Relaxed structures: Im-3m Fe(100) on Fm-3m TaN(100)

5 cells of Fe(100) on 4 of TaN(100), with [012] along [011]; the film is strained by −2.8% and −2.8% in the plane and +3.1% along its normal. The learned potential PET-MAD placed the film on the substrate, for up to three pairs of terminations. DFT then relaxed up to 6 Å on each side of the interface, with the rest of the substrate held and the rest of the film rigid, and the same atoms of each slab alone.

The interface (Fe45N24Ta24), relaxed in r2SCAN+rVV10:
93
Lattice="6.2063 0 0 0 6.2063 0 0 0 38.4" pbc="T T F"
N 2.826 3.003 6.593
N 5.929 3.003 6.593
N 2.826 6.106 6.593
N 5.929 6.106 6.593
Ta 1.272 1.448 6.954
Ta 4.376 1.448 6.954
Ta 1.272 4.551 6.954
Ta 4.376 4.551 6.954
Ta 2.865 3.025 8.879
Ta 5.969 3.025 8.879
Ta 2.865 6.128 8.879
Ta 5.969 6.128 8.879
N 1.314 1.476 9.13
N 4.418 1.476 9.13
N 1.314 4.58 9.13
N 4.418 4.58 9.13
N 2.802 3.011 11.134
N 5.905 3.011 11.134
N 2.802 6.114 11.134
N 5.905 6.114 11.134
Ta 1.259 1.462 11.345
Ta 4.362 1.462 11.345
Ta 1.259 4.565 11.345
Ta 4.362 4.565 11.345
Ta 2.993 2.987 13.365
Ta 5.813 2.996 13.376
N 4.384 4.73 13.408
Ta 2.663 6.117 13.363
Ta 6.098 6.122 13.371
N 1.291 4.402 13.549
N 4.393 1.291 13.555
N 1.291 1.614 13.557
Ta 4.441 4.407 15.506
N 2.93 6.011 15.526
N 2.76 3.023 15.608
N 5.835 6.133 15.58
Ta 1.336 1.335 15.729
Ta 4.336 1.507 15.742
N 6.038 2.947 15.671
Ta 1.251 4.625 15.747
N 4.374 4.604 17.543
Ta 6.053 6.014 17.821
Ta 2.864 6.198 17.761
N 1.233 1.532 17.916
Ta 5.742 2.95 17.939
Ta 2.767 3.115 17.884
N 4.388 1.374 17.971
N 1.27 4.529 18.003
Fe 1.417 1.591 19.886
Fe 4.693 0.558 19.952
Fe 6.199 4.323 20.064
Fe 2.408 5.266 20.095
Fe 3.809 3.09 20.189
Fe 5.657 2.35 21.5
Fe 0.574 6.123 21.527
Fe 3.071 1.098 21.596
Fe 1.858 3.517 21.59
Fe 4.349 4.906 21.592
Fe 3.752 2.981 23.048
Fe 6.203 4.228 23.044
Fe 2.451 5.439 23.049
Fe 4.957 0.527 23.058
Fe 1.23 1.72 23.074
Fe 3.097 1.115 24.537
Fe 5.584 2.365 24.544
Fe 1.86 3.593 24.534
Fe 4.338 4.848 24.531
Fe 0.612 6.077 24.542
Fe 4.96 0.497 26.018
Fe 1.236 1.738 26.018
Fe 3.719 2.979 26.018
Fe 6.201 4.22 26.018
Fe 2.478 5.462 26.018
Fe 3.098 1.117 27.489
Fe 5.581 2.359 27.489
Fe 1.857 3.6 27.489
Fe 4.339 4.841 27.489
Fe 0.616 6.082 27.489
Fe 4.96 0.497 28.96
Fe 1.236 1.738 28.96
Fe 3.719 2.979 28.96
Fe 6.201 4.22 28.96
Fe 2.478 5.462 28.96
Fe 3.098 1.117 30.431
Fe 5.581 2.359 30.431
Fe 1.857 3.6 30.431
Fe 4.339 4.841 30.431
Fe 0.616 6.082 30.431
Fe 4.96 0.497 31.903
Fe 1.236 1.738 31.903
Fe 3.719 2.979 31.903
Fe 6.201 4.22 31.903
Fe 2.478 5.462 31.903

The strained slab of Im-3m Fe(100) alone (Fe45), relaxed in r2SCAN+rVV10:
45
Lattice="6.2063 0 0 0 6.2063 0 0 0 25.6" pbc="T T F"
Fe 4.986 0.225 6.913
Fe 1.262 1.467 6.913
Fe 3.745 2.708 6.913
Fe 0.021 3.949 6.913
Fe 2.503 5.19 6.913
Fe 3.124 0.847 8.359
Fe 5.606 2.088 8.359
Fe 1.882 3.329 8.359
Fe 4.365 4.571 8.359
Fe 0.641 5.812 8.359
Fe 4.986 0.226 9.852
Fe 1.262 1.467 9.852
Fe 3.744 2.709 9.852
Fe 0.021 3.95 9.852
Fe 2.503 5.191 9.852
Fe 3.124 0.847 11.325
Fe 5.606 2.088 11.325
Fe 1.882 3.329 11.325
Fe 4.365 4.57 11.325
Fe 0.641 5.812 11.325
Fe 4.986 0.226 12.8
Fe 1.262 1.467 12.8
Fe 3.744 2.708 12.8
Fe 0.021 3.95 12.8
Fe 2.503 5.191 12.8
Fe 3.124 0.847 14.271
Fe 5.606 2.088 14.271
Fe 1.882 3.329 14.271
Fe 4.365 4.57 14.271
Fe 0.641 5.812 14.271
Fe 4.986 0.226 15.742
Fe 1.262 1.467 15.742
Fe 3.744 2.708 15.742
Fe 0.021 3.95 15.742
Fe 2.503 5.191 15.742
Fe 3.124 0.847 17.213
Fe 5.606 2.088 17.213
Fe 1.882 3.329 17.213
Fe 4.365 4.57 17.213
Fe 0.641 5.812 17.213
Fe 4.986 0.226 18.685
Fe 1.262 1.467 18.685
Fe 3.744 2.708 18.685
Fe 0.021 3.95 18.685
Fe 2.503 5.191 18.685
